Relaxed structures from a DFT study of an O vacancy holding one H in amorphous In-Ga-Zn oxide (In:Ga:Zn = 2:1:2)

They can include metastable forms and reference structures, such as a clean host or a free molecule. Learned potentials proposed many of the starting structures, and made any amorphous part.

A periodic cell (Ga14HIn28O90Zn28, charge -1), relaxed in HSE06:
161
Lattice="12.6937 0 0 0 12.6937 0 0 0 12.6937" pbc="T T T"
Zn 12.193 4.44 0.118
O 10.048 0.418 0.185
In 10.493 9.112 0.306
Ga 5.571 6.648 0.439
O 6.911 8.147 0.439
Zn 6.907 10.05 0.354
O 8.843 10.624 0.407
O 0.412 12.614 0.53
In 2.774 4.671 1.08
In 1.395 10.718 1.125
O 2.809 1.718 1.202
O 2.047 8.647 1.175
Ga 4.63 2.025 1.362
H 4.452 7.497 1.394
O 5.791 11.235 1.448
In 11.62 1.24 1.459
Ga 9.128 12.073 1.539
O 4.658 3.845 1.59
In 0.193 7.538 1.686
O 12.157 9.839 1.709
In 8.255 2.888 1.807
O 6.532 5.85 1.812
O 12.065 5.177 1.867
O 9.798 8.193 2.026
O 8.001 0.82 2.091
In 8.049 7.199 2.067
O 1.984 6.364 2.201
O 10.277 2.782 2.292
Ga 3.077 7.905 2.708
O 10.594 12.318 2.717
O 5.261 1.083 2.769
In 4.301 10.321 2.82
Ga 6.509 12.355 2.819
O 2.097 3.754 2.91
O 2.336 11.404 2.855
Ga 10.793 4.421 2.968
In 1.984 1.693 3.083
O 9.368 5.62 3.105
O 8.115 11.356 3.109
O 0.004 1.408 3.251
In 5.568 4.67 3.313
Zn 11.651 10.781 3.288
O 7.424 3.626 3.44
O 12.311 7.163 3.635
O 7.289 8.444 3.609
In 0.901 5.231 3.663
Zn 10.366 7.292 3.765
O 4.043 6.795 3.947
In 9.226 0.539 4.084
O 5.324 11.566 4.179
O 1.941 8.629 4.283
O 11.919 4.14 4.503
In 8.379 9.952 4.57
Zn 1.873 10.697 4.621
In 5.825 7.621 4.688
In 4.814 0.886 4.832
O 5.007 3.101 4.751
O 7.282 0.927 4.877
O 2.749 1.114 4.921
Zn 8.356 5.275 4.913
O 6.478 5.72 4.906
O 10.091 8.917 4.907
Zn 12.046 2.071 4.965
Zn 12.692 8.52 4.991
O 12.495 10.556 4.994
Zn 6.929 2.831 5.141
O 10.13 2.013 5.164
O 9.98 6.058 5.642
O 9.458 11.789 5.615
O 1.272 5.76 5.678
In 2.825 7.387 5.726
O 7.104 10.46 6.148
O 2.959 10.864 6.197
Zn 4.261 3.874 6.342
In 11.871 5.383 6.314
O 4.81 8.381 6.325
O 8.018 3.835 6.392
O 0.167 1.125 6.522
Ga 1.92 1.592 6.514
In 4.975 10.596 6.515
O 11.965 7.586 6.554
In 11.163 11.146 6.642
In 7.565 12.549 6.638
O 5.385 0.02 6.69
Ga 9.535 2.817 6.667
O 2.346 3.366 6.769
O 3.73 5.754 6.806
In 9.908 7.809 6.776
O 7.856 7.827 7.086
O 10.874 3.812 7.427
O 5.287 2.739 7.538
Ga 2.092 5.051 7.459
O 1.956 8.217 7.484
Zn 5.193 6.865 7.593
O 8.554 1.606 7.722
Zn 1.972 10.291 7.742
O 10.024 9.694 7.828
Zn 4.504 1.017 8.101
In 7.816 9.691 8.062
O 0.125 10.839 8.051
O 2.548 1.009 8.153
O 0.491 5.617 8.245
Zn 0.257 7.601 8.174
In 6.922 3.591 8.329
Zn 0.168 0.173 8.398
O 10.898 12.474 8.386
O 6.294 5.585 8.531
O 8.107 11.795 8.527
O 5.839 10.578 8.565
Zn 7.859 6.697 8.731
Ga 9.457 0.652 9.034
O 9.815 6.432 8.951
Zn 2.321 2.665 9.268
O 2.892 4.682 9.293
Zn 2.75 8.057 9.255
O 3.123 10.002 9.308
Zn 11.316 10.08 9.29
In 10.382 4.296 9.37
O 4.531 7.376 9.385
O 5.536 0.697 9.724
O 0.497 3.226 9.74
O 8.384 3.993 9.7
O 11.962 8.222 9.717
O 7.268 8.472 9.739
Ga 6.745 12.03 9.814
O 10.445 2.122 10.078
In 5.281 9.27 10.08
In 4.72 5.455 10.257
O 0.414 0.487 10.448
In 1.071 5.206 10.365
O 5.701 3.57 10.458
Ga 10.752 7.018 10.503
O 8.411 0.362 10.606
Ga 12.197 2.089 10.723
O 1.806 7.22 10.736
O 3.156 2.046 10.927
Ga 4.987 1.972 10.94
O 11.508 5.308 10.87
Zn 2.854 10.487 11.11
O 10.89 10.58 11.154
Zn 0.47 8.523 11.276
O 6.314 11.008 11.303
Zn 7.356 4.309 11.35
Zn 7.71 7.608 11.403
O 6.516 6.045 11.54
Zn 9.387 11.687 11.517
O 9.561 7.806 11.607
Zn 12.388 11.721 11.554
Zn 9.267 1.85 11.706
O 1.009 10.279 11.735
O 4.185 9.132 11.795
In 2.007 0.867 12.155
O 1.357 4.639 12.33
O 3.976 5.909 12.299
Zn 3.03 7.692 12.321
O 3.142 11.852 12.431
O 12.023 2.521 12.498
Zn 5.055 12.044 12.505
O 5.461 1.309 12.585
O 8.361 3.266 12.552
O 12.015 7.68 12.558

A periodic cell (Ga14In28O91Zn28), relaxed in r2SCAN:
161
Lattice="12.6937 0 0 0 12.6937 0 0 0 12.6937" pbc="T T T"
Zn 12.174 4.347 0.089
O 10.001 0.332 0.178
In 10.443 9.125 0.199
O 3.908 6.361 0.341
Zn 6.788 9.939 0.259
O 8.782 10.526 0.385
Ga 5.677 6.624 0.468
O 6.99 8.042 0.457
O 0.385 12.579 0.537
O 2.779 1.749 1.168
In 2.734 4.776 1.151
In 1.105 10.654 1.225
Ga 4.612 2.053 1.32
O 2.33 8.95 1.271
O 5.819 11.269 1.334
In 11.558 1.15 1.464
O 4.64 3.87 1.54
Ga 9.085 11.966 1.536
In 12.282 7.243 1.689
O 11.998 9.691 1.739
In 8.11 2.808 1.763
O 11.853 5.078 1.82
O 10.087 7.8 1.843
O 7.94 0.736 2.039
O 6.313 6.145 2.135
O 1.624 6.47 2.093
In 8.212 7.04 2.057
O 10.125 2.639 2.382
In 4.076 10.671 2.361
O 5.176 1.016 2.713
Ga 2.819 7.811 2.744
O 4.51 8.707 2.705
O 10.58 12.18 2.703
Ga 6.496 12.308 2.816
O 2.216 11.433 2.874
In 1.948 1.73 3.046
O 2.132 3.815 2.97
Ga 10.687 4.285 3.033
O 8.067 11.268 3.096
O 12.651 1.485 3.213
O 7.154 3.659 3.281
O 9.285 5.511 3.259
In 5.265 4.679 3.423
Zn 11.344 10.429 3.435
In 0.884 5.253 3.721
O 7.649 8.198 3.712
O 3.812 6.402 3.821
O 12.237 7.035 3.784
In 9.27 0.538 4.026
Zn 10.29 7.215 4.005
In 5.689 7.642 4.026
O 5.194 11.473 4.069
O 1.987 8.569 4.327
O 11.89 4.117 4.517
O 10.32 9.107 4.598
In 8.437 9.904 4.593
Zn 1.859 10.712 4.676
In 4.767 0.84 4.799
O 7.273 0.894 4.783
O 4.963 3.041 4.83
O 2.696 1.112 4.892
Zn 12.036 2.054 4.965
Zn 6.945 2.814 4.984
O 6.322 5.855 5.049
Zn 0.043 8.506 5.009
O 12.576 10.543 5.011
Zn 8.216 5.443 5.057
O 10.119 2.018 5.156
O 9.502 11.821 5.608
O 9.932 6.143 5.726
O 1.297 5.671 5.756
In 2.963 7.306 5.751
O 4.92 8.307 5.955
O 7.148 10.454 6.103
O 2.98 10.851 6.214
O 7.983 3.816 6.29
In 11.886 5.389 6.327
In 5.014 10.498 6.268
O 0.1 1.024 6.455
Ga 1.854 1.496 6.493
Zn 4.259 3.759 6.466
Ga 9.534 2.855 6.632
O 12.008 7.585 6.582
In 11.278 11.256 6.622
In 7.578 12.553 6.582
O 5.379 12.653 6.627
O 3.805 5.652 6.843
Zn 5.761 6.66 6.858
O 2.328 3.23 7.026
In 10.001 7.732 7.095
O 7.894 7.764 7.12
O 10.869 3.84 7.411
Ga 2.115 5.035 7.482
O 2.054 8.201 7.471
O 8.548 1.668 7.739
O 5.238 2.615 7.657
O 10.053 9.729 7.785
Zn 2.075 10.272 7.805
In 7.823 9.675 8.033
O 2.425 0.79 8.124
Zn 4.42 0.84 8.082
O 0.204 10.805 8.082
Zn 0.358 7.623 8.182
In 6.996 3.435 8.284
O 6.399 5.505 8.297
O 0.533 5.637 8.313
O 10.986 12.479 8.434
Zn 0.341 0.087 8.477
O 5.875 10.563 8.5
O 8.16 11.813 8.464
Zn 7.913 6.62 8.802
Ga 9.5 0.652 9.014
O 9.929 6.484 8.967
Zn 2.294 2.62 9.166
Zn 2.835 7.959 9.236
O 2.931 4.684 9.319
O 4.638 7.388 9.252
Zn 11.351 10.108 9.264
In 10.451 4.296 9.39
O 3.134 9.941 9.431
O 8.406 4.15 9.646
O 5.47 0.605 9.72
O 0.502 3.217 9.74
O 12.031 8.254 9.698
O 7.32 8.421 9.727
Ga 6.767 12.012 9.721
In 4.865 5.441 9.807
In 5.303 9.239 10.004
O 10.452 2.134 10.057
O 5.753 3.557 10.341
In 1.133 5.2 10.41
O 0.453 0.466 10.5
O 8.415 0.394 10.567
Ga 10.892 7.033 10.611
Ga 12.208 2.065 10.715
O 3.135 1.997 10.823
Ga 4.961 1.993 10.845
O 1.934 7.226 10.811
O 11.561 5.277 10.913
O 10.847 10.578 11.134
Zn 0.592 8.57 11.223
Zn 2.966 10.498 11.236
Zn 7.355 4.247 11.31
O 6.446 11.019 11.251
Zn 7.691 7.524 11.363
O 6.406 5.96 11.532
Zn 9.28 11.649 11.49
Zn 12.35 11.707 11.54
O 9.53 7.729 11.586
Zn 9.325 1.828 11.725
O 1.049 10.321 11.765
O 4.432 9.179 11.879
In 2.044 0.801 12.141
Zn 5.237 12.168 12.344
O 1.365 4.55 12.359
O 12.021 7.692 12.381
Zn 3.036 7.942 12.391
O 5.503 1.429 12.524
O 11.899 2.459 12.489
O 8.413 3.286 12.527
O 3.322 11.886 12.501

A periodic cell (Ga14HIn28O90Zn28, charge +1), relaxed in r2SCAN:
161
Lattice="12.6937 0 0 0 12.6937 0 0 0 12.6937" pbc="T T T"
Zn 11.974 4.367 0.031
O 3.861 5.947 0.144
In 10.47 9.156 0.205
Zn 6.951 10.306 0.225
O 10.084 0.334 0.252
O 8.878 10.63 0.382
Ga 5.541 5.503 0.612
H 6.005 8.235 0.6
O 6.96 8.411 0.556
O 0.482 12.587 0.684
In 2.53 4.642 1.09
O 2.835 1.964 1.181
Ga 4.697 2.106 1.373
In 1.322 10.618 1.389
O 5.766 11.298 1.439
In 11.603 1.168 1.51
O 4.793 3.961 1.521
O 2.777 9.03 1.606
Ga 9.128 12.021 1.591
In 12.121 7.21 1.711
In 8.097 2.803 1.756
O 11.793 5.051 1.798
O 9.96 7.809 1.798
O 12.11 9.653 1.774
O 7.917 0.739 2.05
O 1.486 6.434 2.028
In 8.074 6.971 1.967
O 6.071 6.329 2.195
O 10.106 2.645 2.355
In 4.278 10.27 2.683
O 5.185 1.1 2.794
Ga 2.555 7.714 2.842
O 10.627 12.223 2.763
Ga 6.489 12.342 2.877
O 2.236 3.881 3.038
Ga 10.61 4.295 3.007
O 2.441 11.434 2.972
In 2.044 1.747 3.091
O 0.038 1.667 3.161
O 7.075 3.739 3.206
O 9.212 5.515 3.196
O 8.105 11.302 3.152
Zn 11.392 10.462 3.427
In 5.196 4.793 3.563
In 0.801 5.229 3.712
O 7.704 8.124 3.741
O 3.735 6.552 3.807
O 12.134 7.022 3.803
In 5.587 7.923 3.856
Zn 10.15 7.301 3.954
In 9.26 0.482 4.095
O 5.28 11.536 4.209
O 1.893 8.546 4.418
O 11.804 4.158 4.499
O 10.342 9.174 4.554
In 8.427 9.881 4.622
Zn 1.891 10.76 4.721
O 7.27 0.891 4.814
Zn 6.943 2.788 4.843
In 4.738 0.816 4.869
O 2.674 1.043 4.929
Zn 11.993 2.135 4.877
O 4.95 3.07 4.882
Zn 8.148 5.495 4.95
O 6.274 5.998 4.957
Zn 12.624 8.558 5.024
O 12.615 10.622 5.012
O 10.08 2.075 5.081
O 1.198 5.731 5.718
O 9.803 6.256 5.699
O 9.572 11.913 5.75
In 2.961 7.299 5.823
O 4.882 8.318 5.972
O 7.194 10.505 6.146
O 7.932 3.823 6.182
O 12.676 0.898 6.254
In 11.747 5.494 6.253
In 5.033 10.503 6.349
O 2.996 10.877 6.281
Zn 4.04 3.734 6.399
Ga 1.722 1.412 6.48
Ga 9.498 2.877 6.565
O 11.922 7.653 6.603
In 11.52 11.68 6.565
In 7.575 12.569 6.645
O 2.108 3.208 6.7
Zn 6.107 6.922 6.682
O 5.376 0.117 6.758
O 3.613 5.602 7
In 9.925 7.806 7.139
O 7.817 7.832 7.195
O 10.785 3.899 7.339
Ga 1.84 4.923 7.388
O 1.996 8.18 7.5
O 8.534 1.716 7.727
Zn 2.105 10.224 7.844
O 4.996 2.996 7.953
O 9.899 9.711 7.975
In 6.998 3.529 8.106
O 6.368 5.605 8.14
O 0.24 10.84 8.101
O 2.337 0.851 8.161
Zn 4.427 1.015 8.178
Zn 0.277 7.606 8.201
In 7.77 9.738 8.169
O 0.308 5.602 8.254
O 5.74 10.318 8.37
O 11.043 12.541 8.535
O 8.026 11.896 8.586
Zn 0.495 12.631 8.793
Zn 7.854 6.641 8.902
Ga 9.532 0.74 9.023
O 9.868 6.515 8.982
O 2.623 4.487 9.191
In 4.58 5.168 9.162
Zn 2.81 7.863 9.18
Zn 11.324 10.124 9.233
Zn 2.167 2.545 9.265
In 10.404 4.345 9.32
O 8.317 4.221 9.547
O 3.07 9.827 9.526
O 5.647 0.941 9.719
O 0.356 3.161 9.676
O 12.024 8.276 9.739
O 4.457 7.131 9.85
O 7.191 8.326 9.851
O 10.4 2.212 10.012
In 5.242 9.224 10.014
Ga 6.92 12.364 10.01
In 0.956 5.144 10.37
O 5.545 3.9 10.648
Ga 10.813 7.096 10.618
O 0.456 0.469 10.678
O 8.545 0.452 10.666
Ga 12.131 2.04 10.719
O 1.81 7.084 10.725
O 3.141 1.966 10.844
Ga 4.958 2.192 10.925
O 11.438 5.293 10.911
Zn 7.402 4.251 11.247
O 10.988 10.585 11.174
O 6.302 11.167 11.248
Zn 0.606 8.471 11.305
Zn 2.964 10.33 11.394
Zn 7.609 7.531 11.539
O 9.463 7.901 11.535
Zn 9.525 11.736 11.509
Zn 3.529 7.408 11.734
Zn 9.529 1.909 11.848
Zn 12.485 11.623 11.756
O 4.441 9.079 11.921
O 1.096 10.167 11.988
In 2.07 0.85 12.235
O 1.188 4.361 12.295
O 7.082 5.822 12.372
O 11.947 7.63 12.391
O 11.654 2.464 12.451
O 8.346 3.193 12.503
O 3.232 11.877 12.491
Zn 5.093 12.209 12.5
O 5.492 1.463 12.553

A periodic cell (Ga14HIn28O90Zn28, charge +1), relaxed in HSE06:
161
Lattice="12.6937 0 0 0 12.6937 0 0 0 12.6937" pbc="T T T"
Zn 11.984 4.382 0.03
O 3.867 5.98 0.189
In 10.463 9.155 0.188
Zn 6.963 10.311 0.227
O 10.085 0.353 0.263
O 8.895 10.643 0.397
Ga 5.545 5.507 0.623
H 6.028 8.231 0.627
O 6.977 8.414 0.573
O 0.489 12.576 0.693
In 2.505 4.72 1.096
O 2.846 1.921 1.222
Ga 4.695 2.117 1.395
In 1.333 10.59 1.392
O 5.776 11.296 1.449
In 11.609 1.172 1.505
O 4.789 3.973 1.539
O 2.789 9.017 1.6
Ga 9.141 12.032 1.603
In 12.105 7.245 1.719
In 8.12 2.787 1.762
O 11.782 5.096 1.785
O 9.954 7.84 1.788
O 12.12 9.653 1.774
O 1.466 6.468 2.044
In 8.084 7.026 2.021
O 7.938 0.738 2.072
O 6.112 6.327 2.189
O 10.126 2.691 2.324
In 4.293 10.254 2.681
O 5.231 1.117 2.805
Ga 2.571 7.719 2.846
O 10.628 12.237 2.773
Ga 6.499 12.339 2.883
O 2.174 3.922 3.001
Ga 10.61 4.331 2.989
O 2.457 11.371 2.97
O 0.036 1.669 3.147
In 2.025 1.822 3.105
O 7.11 3.737 3.201
O 9.224 5.556 3.21
O 8.118 11.309 3.17
Zn 11.392 10.461 3.426
In 5.243 4.8 3.555
In 0.775 5.27 3.716
O 3.746 6.544 3.797
O 12.127 7.045 3.802
O 7.673 8.151 3.766
In 5.566 7.932 3.854
Zn 10.162 7.304 3.999
In 9.262 0.447 4.124
O 5.284 11.54 4.204
O 1.897 8.522 4.428
O 11.79 4.183 4.489
O 10.323 9.186 4.543
In 8.42 9.885 4.63
Zn 1.898 10.727 4.718
O 7.291 0.878 4.834
Zn 11.976 2.148 4.848
Zn 6.939 2.767 4.825
In 4.73 0.804 4.851
O 2.679 1.072 4.907
O 4.952 3.079 4.855
O 6.286 5.999 4.949
Zn 8.157 5.476 4.955
Zn 12.625 8.554 5.05
O 12.615 10.614 5.019
O 10.07 2.069 5.066
O 1.175 5.732 5.715
O 9.798 6.253 5.73
In 2.966 7.293 5.821
O 9.595 11.912 5.779
O 4.875 8.312 5.958
O 7.197 10.511 6.145
O 12.688 0.912 6.223
O 7.932 3.801 6.175
In 11.737 5.484 6.264
In 5.036 10.494 6.335
O 3.008 10.861 6.277
Zn 4.044 3.732 6.381
Ga 1.729 1.424 6.468
Ga 9.498 2.862 6.557
O 11.892 7.639 6.613
In 11.554 11.719 6.553
O 5.373 0.116 6.736
O 2.109 3.216 6.66
Zn 6.111 6.923 6.668
In 7.571 12.561 6.655
O 3.601 5.6 6.984
O 7.808 7.836 7.202
In 9.909 7.783 7.18
O 10.764 3.9 7.346
Ga 1.839 4.913 7.373
O 1.985 8.165 7.489
O 8.549 1.702 7.72
Zn 2.102 10.211 7.835
O 5.017 2.99 7.925
O 9.863 9.669 8.025
O 2.337 0.869 8.148
In 7 3.542 8.084
O 6.358 5.597 8.138
O 0.237 10.853 8.096
Zn 4.45 1.014 8.168
O 0.313 5.584 8.245
Zn 0.27 7.582 8.194
In 7.755 9.737 8.172
O 5.723 10.264 8.341
O 11.052 12.56 8.515
O 7.989 11.887 8.585
Zn 0.497 12.636 8.807
Zn 7.818 6.665 8.903
Ga 9.554 0.76 9.016
O 9.834 6.495 8.997
O 2.626 4.477 9.172
In 4.576 5.149 9.151
Zn 2.799 7.858 9.172
Zn 11.319 10.112 9.229
Zn 2.171 2.535 9.289
In 10.372 4.341 9.323
O 8.302 4.166 9.545
O 3.066 9.812 9.517
O 5.632 0.931 9.738
O 0.37 3.156 9.694
O 12.015 8.258 9.735
O 4.445 7.107 9.824
O 7.178 8.328 9.864
O 10.418 2.22 10.02
In 5.229 9.192 9.985
Ga 6.934 12.385 10.025
In 0.957 5.134 10.353
O 8.576 0.448 10.644
O 5.511 3.879 10.629
Ga 10.805 7.088 10.615
O 0.457 0.471 10.691
Ga 12.142 2.044 10.735
O 1.804 7.071 10.711
O 3.122 1.955 10.876
Ga 4.935 2.18 10.938
O 11.434 5.289 10.888
Zn 7.368 4.22 11.24
O 11 10.589 11.179
Zn 0.595 8.452 11.307
O 6.33 11.193 11.263
Zn 2.976 10.315 11.391
O 9.464 7.903 11.528
Zn 9.543 11.745 11.528
Zn 7.611 7.531 11.557
Zn 3.539 7.384 11.705
Zn 9.527 1.92 11.843
Zn 12.514 11.607 11.761
O 4.453 9.061 11.884
O 1.112 10.145 11.998
In 2.08 0.831 12.269
O 1.196 4.405 12.292
O 7.022 5.814 12.304
O 11.933 7.634 12.399
O 11.674 2.472 12.461
O 8.309 3.166 12.508
O 3.248 11.874 12.462
Zn 5.106 12.214 12.51
O 5.473 1.476 12.569

A periodic cell (Ga14HIn28O90Zn28, charge +1), relaxed in r2SCAN:
161
Lattice="12.6937 0 0 0 12.6937 0 0 0 12.6937" pbc="T T T"
Zn 12.179 4.349 0.09
O 9.986 0.394 0.191
In 10.549 9.204 0.217
Zn 6.856 10.084 0.31
O 8.83 10.585 0.366
Ga 5.751 6.742 0.527
O 7.02 8.208 0.573
O 0.426 12.55 0.581
O 3.908 6.505 0.675
O 2.789 1.876 1.134
In 2.654 4.476 1.116
Ga 4.653 2.07 1.337
In 1.326 10.671 1.332
O 5.702 11.204 1.441
In 11.567 1.138 1.484
O 4.654 3.901 1.525
Ga 9.065 12.007 1.538
In 8.108 2.811 1.727
In 12.231 7.234 1.725
O 2.75 9.106 1.706
O 11.837 5.058 1.825
O 12.153 9.717 1.756
O 10.121 7.911 1.869
O 7.894 0.748 2.039
O 1.542 6.327 1.966
In 8.248 7.15 2.104
O 6.32 6.309 2.215
Ga 3.026 7.384 2.191
O 10.105 2.635 2.401
O 5.16 1.032 2.734
O 10.563 12.207 2.697
In 4.181 10.297 2.785
Ga 6.45 12.294 2.82
O 2.371 11.628 2.916
In 1.979 1.574 3.018
O 2.085 3.714 3.008
Ga 10.652 4.294 3.03
O 8.045 11.274 3.089
O 7.184 3.737 3.231
O 9.316 5.58 3.236
O 12.673 1.418 3.252
In 5.326 4.783 3.371
Zn 11.433 10.507 3.404
In 0.851 5.213 3.697
O 3.817 6.526 3.682
O 12.278 7.093 3.81
In 5.658 7.946 3.913
O 7.772 8.179 3.873
In 9.243 0.551 4.022
Zn 10.318 7.333 4.061
O 5.246 11.532 4.213
O 11.847 4.125 4.526
O 10.422 9.244 4.614
In 8.48 9.972 4.64
O 1.98 8.71 4.654
In 4.754 0.859 4.809
O 7.267 0.93 4.795
O 4.97 3.05 4.753
Zn 1.732 11.558 4.79
O 2.618 0.853 4.921
Zn 6.955 2.835 4.893
Zn 8.197 5.496 4.947
O 6.3 5.982 4.933
Zn 12.046 2.047 4.976
O 12.606 10.773 5.025
Zn 0.031 8.635 5.062
O 10.139 1.974 5.185
H 2.339 9.451 5.207
O 9.436 11.839 5.623
O 1.273 5.775 5.678
O 9.875 6.231 5.722
In 3.017 7.221 5.743
O 4.909 8.319 6.024
O 7.977 3.848 6.201
O 7.126 10.464 6.153
O 2.907 10.779 6.192
Zn 4.148 3.803 6.269
In 11.803 5.448 6.275
O 2.196 3.298 6.433
In 4.984 10.541 6.389
O 0.099 0.968 6.491
Ga 1.829 1.523 6.498
Ga 9.509 2.862 6.601
O 11.96 7.66 6.593
In 11.214 11.257 6.624
In 7.531 12.567 6.586
O 5.35 0.078 6.69
Zn 6.158 6.887 6.673
O 3.684 5.606 6.98
In 9.977 7.732 7.197
O 7.882 7.801 7.199
Ga 1.909 4.897 7.325
O 10.787 3.881 7.398
O 2.033 8.154 7.452
O 8.465 1.736 7.748
O 5.079 2.976 7.774
O 10.014 9.748 7.847
Zn 2.013 10.22 7.835
O 2.495 0.967 8.126
Zn 4.466 1.076 8.099
O 6.399 5.599 8.134
In 7.794 9.716 8.096
O 0.16 10.833 8.111
In 7.037 3.512 8.178
O 0.355 5.554 8.183
Zn 0.343 7.567 8.175
O 10.876 12.539 8.378
Zn 0.166 0.129 8.465
O 5.801 10.525 8.522
O 8.061 11.859 8.493
Zn 7.873 6.589 8.948
Ga 9.396 0.669 9.019
O 9.903 6.509 9.025
O 2.636 4.402 9.11
In 4.602 5.102 9.102
Zn 2.9 7.849 9.082
Zn 2.128 2.474 9.331
Zn 11.38 10.047 9.29
In 10.394 4.293 9.389
O 3.113 9.808 9.449
O 8.324 4.28 9.62
O 5.552 0.77 9.681
O 0.306 3.12 9.702
O 12.071 8.223 9.721
O 4.463 7.055 9.842
O 7.252 8.401 9.768
Ga 6.719 12.067 9.818
In 5.283 9.198 10.048
O 10.328 2.131 10.098
In 0.968 5.087 10.297
O 5.617 3.68 10.383
O 0.403 0.433 10.487
O 8.369 0.339 10.613
O 1.823 7.031 10.613
Ga 10.892 7.054 10.653
Ga 12.076 1.98 10.764
O 3.129 2.002 10.907
Ga 4.964 2.051 10.891
O 11.502 5.259 10.929
O 10.944 10.597 11.151
Zn 7.235 4.317 11.298
Zn 0.669 8.423 11.275
Zn 2.964 10.303 11.321
O 6.278 11.024 11.282
Zn 7.748 7.638 11.476
O 9.578 7.931 11.541
Zn 9.418 11.691 11.49
Zn 3.469 7.277 11.631
Zn 12.515 11.602 11.59
Zn 9.178 1.813 11.739
O 6.649 6.055 11.797
O 4.366 8.976 11.884
O 1.096 10.139 11.929
In 2.016 0.811 12.17
O 1.371 4.497 12.26
O 12.022 7.632 12.405
O 3.204 11.841 12.436
O 5.492 1.392 12.542
O 11.975 2.439 12.535
O 8.307 3.291 12.485
Zn 5.088 12.129 12.492

A periodic cell (Ga14HIn28O90Zn28, charge +1), relaxed in HSE06:
161
Lattice="12.6937 0 0 0 12.6937 0 0 0 12.6937" pbc="T T T"
Zn 12.191 4.349 0.087
O 10.002 0.422 0.221
In 10.554 9.206 0.209
Zn 6.865 10.11 0.301
O 8.85 10.614 0.37
Ga 5.775 6.743 0.521
O 7.017 8.232 0.592
O 0.429 12.547 0.581
O 3.929 6.507 0.654
In 2.661 4.551 1.109
O 2.789 1.83 1.211
In 1.327 10.639 1.34
Ga 4.641 2.071 1.386
O 5.715 11.213 1.45
In 11.584 1.145 1.497
O 4.613 3.899 1.563
O 2.771 9.089 1.646
Ga 9.076 12.023 1.555
In 8.144 2.795 1.737
In 12.216 7.253 1.719
O 11.845 5.09 1.813
O 10.11 7.923 1.85
O 12.147 9.714 1.751
O 1.538 6.366 1.959
O 7.918 0.75 2.071
In 8.248 7.167 2.109
O 6.341 6.297 2.199
Ga 3.042 7.393 2.18
O 10.144 2.682 2.354
O 10.566 12.218 2.716
O 5.203 1.044 2.766
In 4.194 10.26 2.768
Ga 6.457 12.289 2.838
O 2.387 11.51 2.924
O 2.055 3.796 2.982
Ga 10.668 4.321 3.016
In 1.962 1.718 3.082
O 8.055 11.275 3.1
O 7.19 3.725 3.211
O 9.329 5.599 3.231
O 12.68 1.434 3.258
In 5.346 4.781 3.366
Zn 11.418 10.492 3.404
In 0.83 5.272 3.692
O 3.824 6.505 3.653
O 12.264 7.115 3.797
In 5.641 7.934 3.874
O 7.749 8.173 3.868
In 9.241 0.492 4.066
Zn 10.311 7.337 4.085
O 5.236 11.522 4.207
O 11.848 4.153 4.52
O 1.985 8.681 4.649
O 10.383 9.252 4.619
In 8.449 9.956 4.633
In 4.737 0.83 4.81
O 7.288 0.901 4.817
O 4.97 3.032 4.758
Zn 1.725 11.52 4.764
O 2.609 0.867 4.903
Zn 6.947 2.796 4.854
Zn 8.201 5.474 4.921
O 6.306 5.957 4.916
Zn 12.05 2.039 4.993
O 12.583 10.742 5.031
Zn 0.046 8.617 5.08
O 10.145 1.965 5.151
H 2.346 9.423 5.189
O 1.262 5.783 5.671
O 9.864 6.226 5.737
In 3.02 7.202 5.732
O 9.426 11.819 5.661
O 4.896 8.276 5.942
O 7.122 10.478 6.121
O 7.989 3.816 6.165
O 2.89 10.754 6.168
Zn 4.169 3.796 6.281
In 11.793 5.443 6.277
In 4.961 10.487 6.328
O 2.214 3.307 6.401
O 0.133 1.02 6.535
Ga 1.87 1.53 6.516
Ga 9.52 2.84 6.572
Zn 6.153 6.881 6.643
O 11.919 7.651 6.599
In 11.167 11.15 6.623
In 7.503 12.545 6.611
O 5.347 0.084 6.681
O 3.685 5.604 6.966
In 9.941 7.707 7.22
O 7.858 7.818 7.2
Ga 1.916 4.89 7.311
O 10.758 3.885 7.396
O 2.024 8.131 7.438
O 8.487 1.714 7.721
O 5.124 3.024 7.813
Zn 2 10.207 7.821
O 9.969 9.718 7.86
O 2.592 1.01 8.115
Zn 4.548 1.092 8.119
In 7.078 3.555 8.112
O 6.412 5.608 8.144
In 7.723 9.732 8.085
O 0.121 10.809 8.086
O 0.355 5.532 8.162
Zn 0.334 7.541 8.157
O 5.67 10.262 8.321
Zn 0.093 0.111 8.432
O 10.827 12.487 8.354
O 7.933 11.85 8.547
Ga 9.439 0.724 9.004
O 9.837 6.491 9.046
Zn 7.809 6.686 8.956
O 2.642 4.405 9.092
In 4.608 5.09 9.102
Zn 2.882 7.847 9.079
Zn 2.156 2.462 9.346
Zn 11.354 10.018 9.292
In 10.354 4.306 9.378
O 3.038 9.795 9.463
O 8.309 4.141 9.639
O 5.599 0.861 9.742
O 0.35 3.123 9.711
O 12.055 8.194 9.709
O 4.459 7.045 9.812
O 7.25 8.451 9.8
In 5.251 9.195 9.992
Ga 6.848 12.266 10.006
O 10.382 2.143 10.071
In 0.981 5.078 10.288
O 0.391 0.423 10.453
O 5.5 3.764 10.516
O 8.475 0.387 10.626
O 1.823 7.016 10.614
Ga 10.882 7.043 10.655
Ga 12.123 1.987 10.757
O 11.497 5.252 10.895
O 3.095 1.983 10.956
Ga 4.921 2.104 10.951
O 10.981 10.592 11.158
Zn 7.212 4.309 11.303
Zn 0.656 8.403 11.268
Zn 2.963 10.287 11.333
O 6.279 11.083 11.272
Zn 7.757 7.689 11.501
O 9.591 7.953 11.531
Zn 9.507 11.727 11.531
Zn 3.496 7.277 11.604
Zn 12.572 11.59 11.57
Zn 9.292 1.889 11.756
O 6.709 6.076 11.812
O 4.399 8.98 11.836
O 1.1 10.11 11.952
In 2.03 0.798 12.235
O 1.38 4.502 12.26
O 12.012 7.624 12.406
O 3.199 11.831 12.435
O 11.947 2.441 12.523
O 8.286 3.276 12.5
Zn 5.07 12.139 12.523
O 5.456 1.405 12.579
